Relaxed structures from a DFT study of Ga on Ti's site at the prismatic ⟨a⟩ edge dislocation in Ti (P63/mmc)

They can include metastable forms and reference structures, such as a clean host or a free molecule. Learned potentials proposed many of the starting structures, and made any amorphous part.

The defect in the dipole's cell (GaTi647), relaxed in PBEsol with the first 426 atoms held:
648
Lattice="39.0903 0 0 1.3669 30.2865 0 0 0 9.1859" pbc="T T T"
Ti 35.373 1.464 0.001
Ti 38.375 1.549 0.001
Ti 2.349 1.72 0.001
Ti 5.351 1.794 0.001
Ti 8.366 1.8 0.001
Ti 11.387 1.804 0.001
Ti 14.396 1.802 0.001
Ti 36.849 3.979 0.001
Ti 0.764 4.079 0.001
Ti 3.854 4.269 0.001
Ti 6.862 4.295 0.001
Ti 9.87 4.295 0.001
Ti 12.877 4.305 0.001
Ti 38.282 6.525 0.001
Ti 2.228 6.642 0.002
Ti 5.391 6.898 0.001
Ti 8.375 6.884 0.002
Ti 11.351 6.891 0.001
Ti 36.578 9 0.001
Ti 39.423 9.109 0.001
Ti 3.113 9.296 0.001
Ti 5.839 9.607 0.001
Ti 8.523 9.632 0
Ti 11.192 9.638 0.001
Ti 37.869 11.627 0.001
Ti 1.561 11.802 0.001
Ti 4.327 12.024 0.001
Ti 7.117 12.158 0
Ti 9.85 12.176 0
Ti 12.583 12.172 0
Ti 36.386 14.142 0.001
Ti 39.161 14.312 0.001
Ti 2.85 14.49 0
Ti 5.649 14.619 0
Ti 14.035 14.642 0
Ti 8.451 14.713 0
Ti 11.234 14.721 0
Ti 34.924 16.655 0.001
Ti 37.693 16.821 0.001
Ti 1.383 16.986 0.001
Ti 4.19 17.102 0
Ti 15.478 17.134 0
Ti 7.008 17.199 0
Ti 12.66 17.216 0
Ti 9.834 17.254 0
Ti 30.769 19.231 0.002
Ti 33.468 19.152 0.001
Ti 36.209 19.306 0.001
Ti 19.756 19.527 0.001
Ti 38.987 19.47 0.001
Ti 2.712 19.585 0
Ti 16.933 19.626 0.001
Ti 5.546 19.679 0
Ti 8.393 19.742 0
Ti 14.098 19.705 0
Ti 11.25 19.751 0
Ti 34.741 21.741 0.002
Ti 24.06 21.888 0.001
Ti 32.104 21.859 0
Ti 37.467 21.936 0.001
Ti 1.205 22.046 0.001
Ti 21.252 21.999 0.001
Ti 4.048 22.139 0
Ti 18.423 22.095 0.001
Ti 6.919 22.209 0
Ti 9.806 22.24 0
Ti 12.693 22.23 0
Ti 15.567 22.177 0
Ti 26.202 24.34 0.001
Ti 35.342 24.343 0.001
Ti 29.25 24.415 0.001
Ti 32.283 24.418 0.001
Ti 23.085 24.453 0.001
Ti 38.474 24.483 0.001
Ti 2.381 24.583 0.001
Ti 17.145 24.63 0.001
Ti 20.098 24.551 0.001
Ti 5.343 24.656 0.001
Ti 8.299 24.703 0.001
Ti 11.252 24.716 0.001
Ti 14.201 24.69 0
Ti 24.738 26.79 0.001
Ti 27.73 26.785 0.001
Ti 30.761 26.802 0.001
Ti 33.795 26.784 0.001
Ti 36.793 26.791 0.001
Ti 21.702 26.948 0.001
Ti 39.858 26.967 0.001
Ti 3.774 27.076 0.001
Ti 6.763 27.138 0.001
Ti 15.732 27.129 0.001
Ti 18.709 27.059 0.001
Ti 9.754 27.17 0.001
Ti 12.748 27.167 0.001
Ti 32.27 29.225 0.001
Ti 35.273 29.254 0.001
Ti 38.268 29.313 0.001
Ti 2.236 29.48 0.001
Ti 20.234 29.476 0.001
Ti 5.241 29.573 0.001
Ti 8.236 29.614 0.001
Ti 11.249 29.623 0.001
Ti 14.257 29.614 0.001
Ti 17.243 29.571 0.001
Ti 33.896 0.686 2.298
Ti 36.899 0.769 2.298
Ti 0.867 0.935 2.298
Ti 3.864 1.004 2.298
Ti 6.856 1.041 2.298
Ti 9.875 1.048 2.298
Ti 12.889 1.037 2.298
Ti 15.872 0.995 2.297
Ti 35.368 3.178 2.298
Ti 38.373 3.281 2.298
Ti 2.346 3.454 2.298
Ti 5.339 3.489 2.298
Ti 8.357 3.471 2.298
Ti 11.383 3.473 2.298
Ti 14.395 3.491 2.297
Ti 36.776 5.669 2.298
Ti 0.678 5.772 2.298
Ti 3.771 5.925 2.298
Ti 6.843 5.861 2.298
Ti 9.865 5.852 2.298
Ti 12.887 5.869 2.298
Ti 38.002 8.199 2.298
Ti 1.756 8.311 2.298
Ti 7.156 8.42 2.299
Ti 9.861 8.409 2.297
Ti 12.566 8.43 2.298
Ti 4.507 8.522 2.297
Ti 36.501 10.655 2.298
Ti 39.325 10.765 2.298
Ti 3.027 10.933 2.298
Ti 8.491 11.031 2.296
Ti 11.216 11.036 2.297
Ti 5.783 11.106 2.297
Ti 37.844 13.247 2.298
Ti 1.539 13.408 2.297
Ti 4.312 13.583 2.297
Ti 7.101 13.678 2.296
Ti 9.845 13.676 2.296
Ti 12.59 13.691 2.296
Ti 36.382 15.738 2.298
Ti 39.16 15.911 2.297
Ti 2.842 16.089 2.297
Ti 5.642 16.208 2.297
Ti 14.029 16.231 2.296
Ti 8.444 16.283 2.297
Ti 11.225 16.29 2.296
Ti 32.136 18.089 2.298
Ti 34.911 18.2 2.297
Ti 37.671 18.414 2.297
Ti 1.352 18.601 2.297
Ti 4.16 18.729 2.297
Ti 18.306 18.656 2.297
Ti 6.988 18.82 2.297
Ti 12.653 18.835 2.297
Ti 15.484 18.76 2.297
Ti 9.82 18.866 2.297
Ti 28.109 20.615 2.298
Ti 30.764 20.632 2.299
Ti 33.42 20.626 2.297
Ti 25.404 20.86 2.297
Ti 36.125 20.921 2.298
Ti 22.653 21.05 2.297
Ti 38.881 21.12 2.297
Ti 2.621 21.239 2.297
Ti 19.839 21.173 2.297
Ti 5.482 21.335 2.297
Ti 16.987 21.277 2.297
Ti 8.358 21.395 2.297
Ti 11.242 21.402 2.297
Ti 14.12 21.357 2.297
Ti 27.789 23.342 2.298
Ti 30.766 23.388 2.298
Ti 33.743 23.352 2.298
Ti 24.649 23.554 2.298
Ti 36.908 23.605 2.297
Ti 21.61 23.662 2.297
Ti 39.953 23.716 2.297
Ti 3.851 23.811 2.297
Ti 15.668 23.847 2.297
Ti 18.626 23.76 2.297
Ti 6.816 23.886 2.297
Ti 9.772 23.919 2.297
Ti 12.721 23.905 2.297
Ti 26.248 25.973 2.297
Ti 29.251 25.974 2.297
Ti 32.269 25.979 2.297
Ti 35.276 25.988 2.297
Ti 23.175 26.125 2.297
Ti 20.179 26.227 2.297
Ti 38.375 26.168 2.297
Ti 2.291 26.268 2.297
Ti 5.279 26.346 2.297
Ti 17.201 26.312 2.297
Ti 8.265 26.399 2.297
Ti 11.247 26.414 2.297
Ti 14.226 26.38 2.297
Ti 30.754 28.475 2.297
Ti 33.778 28.474 2.297
Ti 36.784 28.528 2.297
Ti 21.695 28.668 2.297
Ti 39.85 28.698 2.297
Ti 3.764 28.789 2.297
Ti 6.75 28.849 2.297
Ti 15.731 28.833 2.297
Ti 18.706 28.764 2.297
Ti 9.744 28.885 2.297
Ti 12.745 28.879 2.297
Ti 35.373 1.464 4.594
Ti 38.375 1.549 4.594
Ti 2.349 1.72 4.594
Ti 5.351 1.794 4.594
Ti 8.366 1.8 4.594
Ti 11.387 1.803 4.594
Ti 14.396 1.802 4.594
Ti 36.849 3.979 4.594
Ti 0.764 4.079 4.594
Ti 3.854 4.269 4.594
Ti 6.862 4.295 4.594
Ti 9.87 4.295 4.594
Ti 12.877 4.305 4.594
Ti 38.282 6.525 4.594
Ti 2.228 6.642 4.595
Ti 5.39 6.898 4.594
Ti 8.375 6.884 4.595
Ti 11.351 6.89 4.594
Ti 36.578 9 4.594
Ti 39.423 9.109 4.594
Ti 3.113 9.296 4.594
Ti 5.839 9.607 4.594
Ti 8.523 9.632 4.593
Ti 11.192 9.638 4.594
Ti 37.869 11.626 4.594
Ti 1.561 11.802 4.594
Ti 4.327 12.024 4.593
Ti 7.117 12.158 4.593
Ti 9.85 12.176 4.593
Ti 12.583 12.172 4.593
Ti 36.386 14.142 4.594
Ti 39.161 14.313 4.594
Ti 2.85 14.49 4.593
Ti 5.649 14.619 4.593
Ti 14.035 14.642 4.593
Ti 8.451 14.714 4.593
Ti 11.234 14.721 4.593
Ti 34.924 16.655 4.594
Ti 37.693 16.821 4.594
Ti 1.383 16.986 4.594
Ti 4.19 17.102 4.593
Ti 15.478 17.134 4.593
Ti 7.008 17.199 4.593
Ti 12.66 17.216 4.593
Ti 9.834 17.254 4.593
Ti 30.769 19.231 4.595
Ti 33.469 19.152 4.594
Ti 36.209 19.306 4.594
Ti 19.756 19.527 4.594
Ti 38.987 19.47 4.594
Ti 2.712 19.585 4.593
Ti 16.933 19.626 4.593
Ti 5.546 19.679 4.593
Ti 8.393 19.742 4.593
Ti 14.098 19.705 4.593
Ti 11.25 19.751 4.593
Ti 26.777 21.735 4.591
Ti 34.741 21.741 4.595
Ti 24.06 21.888 4.594
Ti 29.419 21.854 4.593
Ti 32.104 21.858 4.592
Ti 37.467 21.935 4.594
Ti 1.205 22.046 4.594
Ti 21.252 21.999 4.594
Ti 4.048 22.139 4.593
Ti 18.423 22.095 4.593
Ti 6.919 22.209 4.593
Ti 9.806 22.24 4.593
Ti 12.693 22.23 4.593
Ti 15.567 22.177 4.593
Ti 26.202 24.34 4.594
Ti 35.342 24.343 4.594
Ti 29.249 24.415 4.594
Ti 32.283 24.418 4.594
Ti 23.085 24.453 4.594
Ti 38.474 24.483 4.594
Ti 2.381 24.582 4.593
Ti 17.145 24.63 4.593
Ti 20.098 24.551 4.594
Ti 5.343 24.656 4.594
Ti 8.299 24.703 4.593
Ti 11.252 24.716 4.593
Ti 14.201 24.69 4.593
Ti 24.738 26.79 4.594
Ti 27.73 26.785 4.594
Ti 30.761 26.802 4.594
Ti 33.795 26.784 4.594
Ti 36.793 26.791 4.594
Ti 21.702 26.948 4.594
Ti 39.858 26.967 4.594
Ti 3.774 27.076 4.594
Ti 6.763 27.138 4.594
Ti 15.732 27.129 4.594
Ti 18.709 27.059 4.594
Ti 9.754 27.17 4.594
Ti 12.748 27.167 4.594
Ti 32.27 29.225 4.594
Ti 35.273 29.254 4.594
Ti 38.268 29.313 4.594
Ti 2.236 29.48 4.594
Ti 20.234 29.476 4.594
Ti 5.241 29.573 4.594
Ti 8.236 29.614 4.594
Ti 11.249 29.623 4.594
Ti 14.257 29.615 4.594
Ti 17.243 29.571 4.594
Ti 33.896 0.685 6.891
Ti 36.899 0.769 6.89
Ti 0.867 0.935 6.891
Ti 3.864 1.004 6.89
Ti 6.856 1.041 6.891
Ti 9.875 1.048 6.891
Ti 12.889 1.037 6.89
Ti 15.872 0.995 6.89
Ti 35.368 3.178 6.891
Ti 38.373 3.281 6.891
Ti 2.346 3.454 6.891
Ti 5.339 3.489 6.891
Ti 8.357 3.471 6.891
Ti 11.383 3.473 6.891
Ti 14.395 3.491 6.89
Ti 36.776 5.669 6.891
Ti 0.678 5.773 6.891
Ti 3.771 5.925 6.891
Ti 6.843 5.861 6.89
Ti 9.865 5.852 6.891
Ti 12.887 5.869 6.891
Ti 38.002 8.199 6.891
Ti 1.756 8.311 6.891
Ti 7.156 8.42 6.893
Ti 9.861 8.409 6.89
Ti 12.566 8.43 6.89
Ti 4.507 8.522 6.89
Ti 36.501 10.655 6.891
Ti 39.325 10.765 6.891
Ti 3.027 10.933 6.891
Ti 8.491 11.031 6.889
Ti 11.216 11.037 6.89
Ti 5.783 11.106 6.89
Ti 37.844 13.247 6.891
Ti 1.539 13.408 6.89
Ti 4.312 13.583 6.89
Ti 7.101 13.678 6.889
Ti 9.845 13.676 6.89
Ti 12.59 13.691 6.889
Ti 36.382 15.738 6.891
Ti 39.16 15.911 6.89
Ti 2.842 16.089 6.89
Ti 5.642 16.209 6.89
Ti 14.029 16.231 6.89
Ti 8.444 16.283 6.89
Ti 11.226 16.29 6.89
Ti 32.136 18.089 6.891
Ti 34.912 18.2 6.89
Ti 37.67 18.414 6.89
Ti 1.352 18.601 6.89
Ti 4.16 18.729 6.89
Ti 18.306 18.656 6.89
Ti 6.988 18.82 6.89
Ti 12.653 18.835 6.89
Ti 15.484 18.76 6.89
Ti 9.82 18.866 6.89
Ti 28.108 20.614 6.891
Ti 30.764 20.632 6.891
Ti 33.42 20.626 6.89
Ti 25.404 20.861 6.89
Ti 36.125 20.92 6.891
Ti 22.653 21.05 6.89
Ti 38.881 21.12 6.891
Ti 2.621 21.239 6.89
Ti 19.839 21.173 6.89
Ti 5.482 21.335 6.89
Ti 16.987 21.277 6.89
Ti 8.358 21.395 6.89
Ti 11.242 21.402 6.89
Ti 14.12 21.357 6.89
Ti 27.79 23.342 6.891
Ti 30.766 23.387 6.891
Ti 33.743 23.352 6.891
Ti 24.649 23.554 6.891
Ti 36.907 23.605 6.89
Ti 21.61 23.662 6.89
Ti 39.953 23.716 6.89
Ti 3.851 23.811 6.89
Ti 15.668 23.847 6.89
Ti 18.626 23.76 6.89
Ti 6.816 23.886 6.89
Ti 9.772 23.919 6.89
Ti 12.721 23.905 6.89
Ti 26.248 25.973 6.89
Ti 29.251 25.974 6.89
Ti 32.269 25.979 6.89
Ti 35.276 25.987 6.89
Ti 23.175 26.124 6.89
Ti 20.179 26.227 6.89
Ti 38.375 26.168 6.89
Ti 2.291 26.268 6.89
Ti 5.279 26.346 6.89
Ti 17.201 26.312 6.89
Ti 8.265 26.399 6.89
Ti 11.247 26.414 6.89
Ti 14.226 26.38 6.89
Ti 30.754 28.475 6.89
Ti 33.778 28.474 6.89
Ti 36.784 28.528 6.89
Ti 21.695 28.668 6.89
Ti 39.85 28.698 6.89
Ti 3.764 28.789 6.89
Ti 6.75 28.849 6.89
Ti 15.731 28.832 6.89
Ti 18.706 28.764 6.89
Ti 9.744 28.885 6.89
Ti 12.745 28.879 6.89
Ti 26.777 21.735 9.185
Ti 29.419 21.854 9.185
Ti 26.387 1.417 0.001
Ti 29.38 1.396 0.001
Ti 32.384 1.413 0.001
Ti 23.414 1.478 0.001
Ti 20.43 1.58 0.001
Ti 17.388 1.732 0.001
Ti 24.913 3.933 0.001
Ti 27.888 3.883 0.001
Ti 30.864 3.871 0.001
Ti 33.857 3.911 0.001
Ti 21.942 4.02 0.001
Ti 18.956 4.115 0.001
Ti 15.883 4.29 0.001
Ti 26.38 6.414 0.001
Ti 29.355 6.378 0.002
Ti 32.327 6.38 0.001
Ti 35.299 6.435 0.001
Ti 23.529 6.491 0.001
Ti 20.535 6.586 0.001
Ti 17.488 6.689 0.001
Ti 14.338 6.916 0.001
Ga 25.071 8.949 0.002
Ti 27.901 8.932 0.002
Ti 30.814 8.881 0.002
Ti 33.7 8.912 0.001
Ti 22.255 9.097 0.001
Ti 19.395 9.174 0.001
Ti 16.615 9.343 0.001
Ti 13.879 9.624 0.001
Ti 26.561 11.422 0.001
Ti 29.384 11.423 0.001
Ti 32.226 11.433 0.001
Ti 23.725 11.518 0.002
Ti 35.056 11.506 0.001
Ti 20.931 11.708 0.001
Ti 18.142 11.868 0.001
Ti 15.37 12.056 0.001
Ti 27.988 14.005 0.001
Ti 30.791 13.967 0.001
Ti 33.586 14.031 0.001
Ti 25.189 14.073 0.002
Ti 22.403 14.231 0.001
Ti 19.618 14.381 0.001
Ti 16.835 14.532 0.001
Ti 26.633 16.619 0.001
Ti 29.405 16.557 0.002
Ti 32.142 16.575 0.002
Ti 23.857 16.754 0.001
Ti 21.086 16.896 0.001
Ti 18.289 17.035 0.001
Ti 28.065 19.145 0.002
Ti 25.329 19.258 0.001
Ti 22.558 19.405 0.001
Ti 29.247 29.226 0.001
Ti 23.262 29.32 0.001
Ti 26.247 29.257 0.001
Ti 24.876 0.68 2.301
Ti 27.874 0.652 2.296
Ti 30.89 0.659 2.297
Ti 21.883 0.762 2.296
Ti 18.857 0.923 2.296
Ti 26.388 3.117 2.296
Ti 29.372 3.113 2.301
Ti 32.371 3.129 2.297
Ti 23.399 3.174 2.298
Ti 20.418 3.299 2.301
Ti 17.381 3.456 2.296
Ti 24.946 5.584 2.33
Ti 27.883 5.584 2.293
Ti 30.844 5.573 2.293
Ti 33.807 5.606 2.297
Ti 22.017 5.704 2.295
Ti 19.031 5.799 2.291
Ti 15.956 5.939 2.297
Ti 26.463 8.093 2.283
Ti 29.357 8.05 2.293
Ti 32.256 8.056 2.3
Ti 35.144 8.111 2.297
Ti 20.807 8.247 2.292
Ti 23.662 8.157 2.281
Ti 17.972 8.351 2.3
Ti 15.219 8.543 2.296
Ti 30.818 10.54 2.297
Ti 25.108 10.567 2.277
Ti 27.984 10.568 2.329
Ti 33.664 10.571 2.296
Ti 22.249 10.73 2.33
Ti 19.457 10.83 2.294
Ti 16.679 10.976 2.296
Ti 13.924 11.123 2.297
Ti 29.382 13.049 2.297
Ti 26.546 13.082 2.292
Ti 32.214 13.052 2.301
Ti 35.034 13.135 2.297
Ti 23.742 13.18 2.29
Ti 20.933 13.334 2.297
Ti 18.155 13.47 2.3
Ti 15.38 13.615 2.296
Ti 30.784 15.544 2.296
Ti 27.975 15.584 2.3
Ti 33.585 15.617 2.297
Ti 25.183 15.686 2.291
Ti 22.402 15.83 2.301
Ti 19.618 15.994 2.295
Ti 16.835 16.133 2.296
Ti 29.406 18.079 2.297
Ti 26.637 18.161 2.297
Ti 23.876 18.342 2.298
Ti 21.104 18.513 2.297
Ti 24.735 28.514 2.297
Ti 27.734 28.468 2.297
Ti 26.397 1.414 4.594
Ti 29.381 1.392 4.594
Ti 32.384 1.413 4.594
Ti 23.404 1.475 4.594
Ti 20.428 1.575 4.594
Ti 17.39 1.732 4.594
Ti 24.914 3.908 4.594
Ti 27.877 3.891 4.594
Ti 30.872 3.873 4.594
Ti 33.861 3.91 4.594
Ti 21.952 4.025 4.594
Ti 18.947 4.121 4.594
Ti 15.88 4.288 4.594
Ti 26.435 6.42 4.594
Ti 29.378 6.364 4.594
Ti 32.33 6.373 4.594
Ti 35.299 6.436 4.594
Ti 23.473 6.496 4.593
Ti 20.505 6.577 4.594
Ti 17.489 6.683 4.594
Ti 14.336 6.917 4.594
Ti 27.925 8.883 4.595
Ti 30.805 8.882 4.594
Ti 33.704 8.914 4.594
Ti 22.227 9.045 4.595
Ti 25.069 8.96 4.595
Ti 19.4 9.184 4.594
Ti 16.609 9.343 4.594
Ti 13.878 9.624 4.593
Ti 29.406 11.433 4.594
Ti 32.233 11.427 4.594
Ti 26.538 11.475 4.595
Ti 35.056 11.507 4.594
Ti 23.747 11.573 4.594
Ti 20.905 11.719 4.594
Ti 18.134 11.863 4.594
Ti 15.37 12.057 4.593
Ti 27.986 13.992 4.594
Ti 30.79 13.977 4.594
Ti 33.59 14.035 4.594
Ti 25.19 14.103 4.594
Ti 22.407 14.211 4.594
Ti 19.621 14.391 4.594
Ti 16.832 14.534 4.593
Ti 26.629 16.623 4.595
Ti 29.408 16.56 4.595
Ti 32.143 16.574 4.595
Ti 23.863 16.755 4.594
Ti 21.082 16.898 4.594
Ti 18.289 17.034 4.594
Ti 28.066 19.146 4.595
Ti 25.329 19.261 4.594
Ti 22.558 19.404 4.594
Ti 29.246 29.226 4.594
Ti 23.263 29.32 4.594
Ti 26.247 29.253 4.594
Ti 24.876 0.68 6.887
Ti 27.874 0.652 6.892
Ti 30.89 0.659 6.891
Ti 21.883 0.762 6.892
Ti 18.857 0.923 6.891
Ti 26.388 3.116 6.892
Ti 29.372 3.112 6.888
Ti 32.371 3.129 6.892
Ti 23.399 3.174 6.891
Ti 20.419 3.299 6.888
Ti 17.381 3.456 6.891
Ti 24.946 5.584 6.859
Ti 27.884 5.584 6.895
Ti 30.843 5.573 6.896
Ti 33.807 5.606 6.891
Ti 22.016 5.703 6.893
Ti 19.031 5.799 6.897
Ti 15.956 5.939 6.89
Ti 29.357 8.05 6.895
Ti 26.463 8.093 6.907
Ti 32.256 8.056 6.888
Ti 35.144 8.111 6.891
Ti 20.806 8.247 6.896
Ti 23.662 8.157 6.91
Ti 17.972 8.351 6.888
Ti 15.219 8.543 6.892
Ti 30.818 10.54 6.891
Ti 25.106 10.566 6.912
Ti 27.984 10.567 6.86
Ti 33.664 10.571 6.893
Ti 22.249 10.731 6.858
Ti 19.458 10.829 6.893
Ti 16.679 10.976 6.891
Ti 13.924 11.123 6.89
Ti 29.382 13.048 6.891
Ti 26.546 13.083 6.897
Ti 32.214 13.052 6.888
Ti 35.034 13.135 6.891
Ti 23.743 13.179 6.898
Ti 20.932 13.334 6.891
Ti 18.155 13.47 6.887
Ti 15.38 13.615 6.89
Ti 30.784 15.544 6.893
Ti 27.975 15.584 6.888
Ti 33.585 15.617 6.891
Ti 25.183 15.686 6.897
Ti 22.403 15.829 6.886
Ti 19.618 15.994 6.892
Ti 16.834 16.133 6.89
Ti 29.406 18.079 6.892
Ti 26.638 18.161 6.891
Ti 23.876 18.342 6.89
Ti 21.103 18.514 6.891
Ti 24.734 28.513 6.891
Ti 27.734 28.468 6.891

The defect in the perfect supercell (GaTi255), relaxed in PBEsol with the first 38 atoms held:
256
Lattice="23.2114 0 0 11.6057 20.1017 0 0 0 9.1859" pbc="T T T"
Ti 11.606 1.675 0
Ti 11.606 6.701 0
Ti 10.155 9.213 0
Ti 13.056 9.213 0
Ti 17.409 11.726 0
Ti 29.014 11.726 0
Ti 21.761 14.239 0
Ti 24.662 14.239 0
Ti 23.212 16.751 0
Ti 11.606 3.35 2.297
Ti 11.606 8.376 2.297
Ti 7.254 10.888 2.297
Ti 15.958 10.888 2.297
Ti 20.31 13.401 2.297
Ti 23.212 13.401 2.297
Ti 26.113 13.401 2.297
Ti 21.761 15.914 2.297
Ti 24.662 15.914 2.297
Ti 23.212 18.427 2.297
Ti 11.606 1.675 4.593
Ti 11.606 6.701 4.593
Ti 10.155 9.213 4.593
Ti 13.056 9.213 4.593
Ti 17.409 11.726 4.593
Ti 29.014 11.726 4.593
Ti 21.761 14.239 4.593
Ti 24.662 14.239 4.593
Ti 23.212 16.751 4.593
Ti 11.606 3.35 6.889
Ti 11.606 8.376 6.889
Ti 7.254 10.888 6.889
Ti 15.958 10.888 6.889
Ti 20.31 13.401 6.889
Ti 23.212 13.401 6.889
Ti 26.113 13.401 6.889
Ti 21.761 15.914 6.889
Ti 24.662 15.914 6.889
Ti 23.212 18.427 6.889
Ti 2.859 1.708 0.001
Ti 5.793 1.678 0
Ti 8.695 1.674 0
Ti 14.518 1.675 0
Ti 17.419 1.679 0
Ti 21.754 4.136 0.001
Ti 24.67 4.134 0.002
Ti 4.354 4.189 0
Ti 7.255 4.191 0
Ti 10.157 4.186 0
Ti 13.056 4.187 0
Ti 15.958 4.193 0
Ti 18.859 4.19 0
Ti 5.807 6.7 0
Ti 8.704 6.7 0
Ti 14.508 6.701 0
Ti 17.406 6.701 0
Ti 20.313 6.691 0
Ti 23.212 6.675 0
Ti 26.111 6.69 0
Ti 7.253 9.216 0
Ti 15.959 9.216 0
Ti 18.866 9.207 0
Ti 21.763 9.204 0
Ti 24.662 9.204 0
Ti 27.558 9.206 0
Ti 8.703 11.727 0
Ti 11.607 11.726 0
Ti 14.51 11.726 0
Ti 20.312 11.725 0
Ti 23.212 11.723 0
Ti 26.113 11.725 0
Ti 10.159 14.237 0
Ti 13.055 14.237 0
Ti 15.955 14.248 0
Ti 18.859 14.241 0
Ti 27.566 14.242 0
Ti 30.47 14.248 0
Ti 11.607 16.751 0
Ti 14.5 16.759 0
Ti 17.401 16.758 0
Ti 20.308 16.753 0
Ti 26.117 16.753 0
Ti 29.024 16.758 0
Ti 31.925 16.76 -0.001
Ti 13.007 19.285 0.001
Ti 15.937 19.277 0
Ti 18.851 19.268 0
Ti 21.76 19.264 0
Ti 24.666 19.264 0
Ti 27.575 19.27 0
Ti 30.49 19.279 -0.001
Ti 4.331 0.844 2.292
Ti 7.242 0.837 2.298
Ti 10.151 0.837 2.296
Ti 13.058 0.837 2.296
Ti 15.966 0.837 2.299
Ti 18.877 0.845 2.291
Ti 1.414 0.857 2.283
Ti 21.791 0.855 2.283
Ti 23.209 3.31 2.283
Ti 2.933 3.369 2.323
Ti 5.815 3.354 2.297
Ti 8.707 3.35 2.296
Ti 14.503 3.351 2.295
Ti 17.394 3.355 2.297
Ti 20.275 3.37 2.322
Ti 21.763 5.843 2.292
Ti 24.657 5.842 2.292
Ti 4.362 5.872 2.297
Ti 7.256 5.864 2.299
Ti 10.155 5.862 2.296
Ti 13.055 5.862 2.296
Ti 15.954 5.865 2.299
Ti 18.847 5.872 2.297
Ti 5.804 8.378 2.296
Ti 8.704 8.375 2.296
Ti 14.506 8.376 2.296
Ti 17.406 8.378 2.295
Ti 20.313 8.367 2.299
Ti 23.21 8.364 2.293
Ti 26.107 8.366 2.298
Ti 10.154 10.887 2.296
Ti 13.056 10.887 2.296
Ti 18.86 10.886 2.296
Ti 21.761 10.882 2.296
Ti 24.661 10.882 2.296
Ti 27.561 10.885 2.296
Ti 8.703 13.397 2.295
Ti 11.605 13.396 2.299
Ti 14.508 13.398 2.295
Ti 17.406 13.403 2.296
Ti 29.015 13.403 2.296
Ti 10.152 15.899 2.296
Ti 13.058 15.899 2.297
Ti 15.952 15.921 2.299
Ti 18.854 15.917 2.296
Ti 27.568 15.917 2.296
Ti 30.469 15.921 2.298
Ti 11.605 18.387 2.322
Ti 14.49 18.44 2.292
Ti 17.397 18.432 2.293
Ti 20.304 18.428 2.296
Ti 26.118 18.428 2.296
Ti 29.024 18.432 2.292
Ti 31.931 18.439 2.291
Ti 2.886 1.665 4.594
Ti 5.784 1.678 4.593
Ti 8.698 1.676 4.593
Ti 14.514 1.677 4.593
Ti 17.428 1.68 4.593
Ti 20.326 1.666 4.592
Ti 23.212 1.676 4.593
Ti 4.373 4.2 4.593
Ti 7.261 4.187 4.593
Ti 10.157 4.187 4.593
Ti 13.057 4.187 4.593
Ti 15.952 4.188 4.593
Ti 18.84 4.2 4.593
Ti 21.779 4.181 4.593
Ti 24.645 4.179 4.594
Ti 5.806 6.708 4.593
Ti 8.708 6.702 4.593
Ti 14.504 6.703 4.593
Ti 17.406 6.709 4.593
Ti 20.317 6.684 4.593
Ti 23.212 6.696 4.594
Ti 26.107 6.683 4.593
Ti 7.254 9.215 4.593
Ti 15.959 9.215 4.593
Ti 18.862 9.209 4.593
Ti 21.765 9.21 4.593
Ti 24.659 9.21 4.593
Ti 27.561 9.208 4.593
Ti 8.704 11.727 4.593
Ti 11.607 11.722 4.593
Ti 14.509 11.726 4.593
Ti 20.312 11.725 4.593
Ti 23.212 11.726 4.593
Ti 26.113 11.725 4.593
Ti 10.152 14.234 4.593
Ti 13.063 14.233 4.593
Ti 15.955 14.244 4.593
Ti 18.859 14.241 4.593
Ti 27.566 14.242 4.593
Ti 30.47 14.244 4.593
Ti 11.607 16.729 4.593
Ti 14.496 16.767 4.593
Ti 17.409 16.756 4.593
Ti 20.311 16.752 4.593
Ti 26.114 16.752 4.593
Ti 29.017 16.758 4.593
Ti 31.929 16.767 4.593
Ti 13.059 19.284 4.593
Ti 15.954 19.267 4.593
Ti 18.855 19.263 4.593
Ti 21.76 19.264 4.593
Ti 24.666 19.265 4.593
Ti 27.57 19.263 4.593
Ti 30.471 19.268 4.592
Ti 33.367 19.284 4.592
Ti 4.331 0.844 6.894
Ti 7.242 0.837 6.888
Ti 10.151 0.837 6.89
Ti 13.058 0.837 6.89
Ti 15.966 0.837 6.887
Ti 18.877 0.845 6.893
Ti 1.416 0.856 6.902
Ti 21.792 0.856 6.901
Ti 23.209 3.312 6.902
Ti 2.934 3.369 6.864
Ti 5.815 3.355 6.889
Ti 8.707 3.35 6.891
Ti 14.503 3.351 6.891
Ti 17.394 3.355 6.889
Ti 20.276 3.37 6.864
Ti 21.763 5.843 6.894
Ti 24.657 5.841 6.894
Ti 4.362 5.871 6.889
Ti 7.256 5.864 6.887
Ti 10.155 5.862 6.89
Ti 13.055 5.863 6.89
Ti 15.953 5.865 6.887
Ti 18.847 5.872 6.889
Ti 5.804 8.377 6.891
Ti 8.704 8.375 6.89
Ti 14.506 8.376 6.89
Ti 17.406 8.378 6.891
Ti 20.314 8.367 6.888
Ti 23.211 8.364 6.893
Ti 26.107 8.366 6.888
Ti 10.154 10.887 6.89
Ti 13.056 10.887 6.89
Ti 18.86 10.886 6.89
Ti 21.761 10.883 6.89
Ti 24.66 10.882 6.89
Ti 27.561 10.885 6.89
Ti 8.703 13.397 6.891
Ti 11.605 13.396 6.887
Ti 14.508 13.397 6.891
Ti 17.407 13.403 6.89
Ti 29.015 13.403 6.89
Ti 10.152 15.899 6.889
Ti 13.058 15.899 6.889
Ti 15.952 15.922 6.888
Ti 18.854 15.917 6.89
Ti 27.568 15.917 6.89
Ti 30.469 15.921 6.887
Ti 11.605 18.388 6.863
Ti 14.49 18.439 6.895
Ti 17.398 18.432 6.893
Ti 20.304 18.428 6.89
Ti 26.118 18.428 6.89
Ti 29.024 18.432 6.893
Ti 31.931 18.439 6.893
Ti 20.353 1.71 9.184
Ga 23.211 1.675 9.184
Ti 33.418 19.285 9.184
